Relaxed structures: F-43m InAs(110) on Fm-3m SrO(100)

3 cells of InAs(110) on 6 of SrO(100), with [1-1-2] along [011]; the film is strained by +3.6% and −2.3% in the plane and −0.1% along its normal. The learned potential PET-MAD placed the film on the substrate, for up to three pairs of terminations. DFT then relaxed up to 6 Å on each side of the interface, with the rest of the substrate held and the rest of the film rigid, and the same atoms of each slab alone.

The interface (33 As, 33 In, 42 O and 42 Sr atoms), relaxed in r2SCAN+rVV10:
150
Lattice="7.2816 0 0 0 10.9224 0 0 0 53.76" pbc="T T F"
Sr 0 0 6.801
Sr 3.64 0 6.801
Sr 0 3.641 6.801
Sr 3.64 3.641 6.801
Sr 0 7.282 6.801
Sr 3.64 7.282 6.801
O 1.819 1.816 6.872
O 5.46 1.816 6.872
O 1.819 5.457 6.872
O 5.46 5.457 6.872
O 1.819 9.098 6.872
O 5.46 9.098 6.872
O 3.639 0.001 9.353
O 7.28 0.001 9.353
Sr 1.821 1.822 9.351
Sr 5.462 1.822 9.351
O 3.639 3.642 9.353
O 7.28 3.642 9.353
Sr 1.821 5.463 9.351
Sr 5.462 5.463 9.351
O 3.639 7.283 9.353
O 7.28 7.283 9.353
Sr 1.821 9.104 9.351
Sr 5.462 9.104 9.351
Sr 0 0 11.933
Sr 3.641 0 11.933
O 1.82 1.82 11.933
O 5.461 1.82 11.933
Sr 0 3.641 11.933
Sr 3.641 3.641 11.933
O 1.82 5.461 11.933
O 5.461 5.461 11.933
Sr 0 7.282 11.933
Sr 3.641 7.282 11.933
O 1.82 9.102 11.933
O 5.461 9.102 11.933
O 0 0 14.507
O 3.641 0 14.507
Sr 1.82 1.82 14.507
Sr 5.461 1.82 14.507
O 0 3.641 14.507
O 3.641 3.641 14.507
Sr 1.82 5.461 14.507
Sr 5.461 5.461 14.507
O 0 7.282 14.507
O 3.641 7.282 14.507
Sr 1.82 9.102 14.507
Sr 5.461 9.102 14.507
Sr 0 0 17.082
Sr 3.641 0 17.082
O 1.82 1.82 17.082
O 5.461 1.82 17.082
Sr 0 3.641 17.082
Sr 3.641 3.641 17.082
O 1.82 5.461 17.082
O 5.461 5.461 17.082
Sr 0 7.282 17.082
Sr 3.641 7.282 17.082
O 1.82 9.102 17.082
O 5.461 9.102 17.082
Sr 5.453 1.825 19.597
O 3.614 7.27 19.637
Sr 5.468 9.098 19.628
O 3.681 0.029 19.683
O 7.254 0.029 19.693
Sr 1.835 1.826 19.663
O 3.672 3.614 19.712
O 7.242 3.601 19.674
Sr 1.814 5.456 19.662
Sr 5.45 5.457 19.664
O 0.023 7.287 19.67
Sr 1.828 9.097 19.659
O 1.847 1.748 22.038
O 5.441 9.097 22
O 5.478 5.432 22.086
O 1.748 5.451 22.112
O 1.855 9.118 22.148
Sr 0 3.69 22.225
Sr 3.657 7.277 22.182
Sr 7.248 7.296 22.26
Sr 0.09 10.849 22.253
Sr 3.637 10.883 22.27
Sr 3.544 3.705 22.414
O 5.427 1.879 22.93
In 5.887 1.67 25.017
As 1.126 2.704 25.07
As 5.885 9.87 25.051
As 3.464 6.293 25.198
In 1.177 5.207 25.795
In 3.597 8.84 25.778
As 4.628 2.719 27.21
In 2.122 1.898 27.359
In 4.571 5.379 27.406
In 6.896 9.201 27.377
As 2.082 10.125 27.443
As 6.945 6.496 27.464
In 5.726 1.851 29.482
As 0.92 2.782 29.538
As 3.358 6.402 29.532
In 0.903 5.459 29.574
In 3.316 9.089 29.568
As 5.75 10.09 29.569
In 2.104 1.824 31.692
As 4.55 2.784 31.691
In 4.531 5.465 31.692
As 6.977 6.425 31.691
In 6.958 9.105 31.692
As 2.123 10.066 31.691
In 5.744 1.824 33.842
As 0.909 2.784 33.842
In 0.89 5.465 33.842
As 3.336 6.425 33.842
In 3.317 9.105 33.842
As 5.764 10.066 33.842
In 2.104 1.824 35.993
As 4.55 2.784 35.992
In 4.531 5.465 35.993
As 6.977 6.425 35.992
In 6.958 9.105 35.993
As 2.123 10.066 35.992
In 5.744 1.824 38.143
As 0.909 2.784 38.143
In 0.89 5.465 38.143
As 3.336 6.425 38.143
In 3.317 9.105 38.143
As 5.764 10.066 38.143
In 2.104 1.824 40.294
As 4.55 2.784 40.293
In 4.531 5.465 40.294
As 6.977 6.425 40.293
In 6.958 9.105 40.294
As 2.123 10.066 40.293
In 5.753 1.806 42.412
In 0.899 5.447 42.412
In 3.326 9.088 42.412
As 0.929 2.764 42.461
As 3.356 6.405 42.461
As 5.783 10.045 42.461
As 4.545 2.792 44.565
As 6.972 6.433 44.565
As 2.118 10.074 44.565
In 2.102 1.835 44.667
In 4.529 5.475 44.667
In 6.957 9.116 44.667
In 6.091 1.544 46.253
In 1.237 5.184 46.253
In 3.664 8.825 46.253
As 1.072 2.656 46.976
As 3.499 6.297 46.976
As 5.926 9.938 46.976

The strained slab of F-43m InAs(110) alone (33 As and 33 In atoms), relaxed in r2SCAN+rVV10:
66
Lattice="7.2816 0 0 0 10.9224 0 0 0 35.84" pbc="T T F"
As 1.079 2.644 6.93
As 3.507 6.284 6.929
As 5.933 9.925 6.93
In 6.103 1.531 7.651
In 1.249 5.172 7.651
In 3.676 8.812 7.651
In 2.105 1.816 9.233
In 4.533 5.457 9.233
In 6.96 9.098 9.233
As 4.555 2.773 9.35
As 6.982 6.414 9.35
As 2.128 10.055 9.35
As 0.94 2.748 11.445
As 3.368 6.388 11.445
As 5.795 10.029 11.445
In 5.764 1.791 11.499
In 0.91 5.433 11.499
In 3.337 9.073 11.499
In 2.111 1.81 13.619
As 4.557 2.77 13.619
In 4.538 5.451 13.619
As 6.984 6.411 13.619
In 6.965 9.091 13.619
As 2.13 10.052 13.619
In 5.752 1.81 15.77
As 0.917 2.77 15.769
In 0.897 5.451 15.77
As 3.344 6.411 15.769
In 3.325 9.091 15.77
As 5.771 10.052 15.769
In 2.111 1.81 17.92
As 4.557 2.77 17.92
In 4.538 5.451 17.92
As 6.984 6.411 17.92
In 6.965 9.091 17.92
As 2.13 10.052 17.92
In 5.752 1.81 20.071
As 0.917 2.77 20.07
In 0.897 5.451 20.071
As 3.344 6.411 20.07
In 3.325 9.091 20.071
As 5.771 10.052 20.07
In 2.111 1.81 22.221
As 4.557 2.77 22.221
In 4.538 5.451 22.221
As 6.984 6.411 22.221
In 6.965 9.091 22.221
As 2.13 10.052 22.221
In 5.761 1.792 24.339
In 0.906 5.433 24.339
In 3.333 9.074 24.339
As 0.936 2.75 24.389
As 3.363 6.391 24.389
As 5.79 10.031 24.389
As 4.552 2.778 26.492
As 6.979 6.419 26.492
As 2.125 10.06 26.492
In 2.109 1.821 26.594
In 4.537 5.461 26.594
In 6.964 9.102 26.594
In 6.099 1.53 28.18
In 1.244 5.17 28.18
In 3.671 8.811 28.18
As 1.079 2.642 28.904
As 3.506 6.283 28.904
As 5.934 9.924 28.904
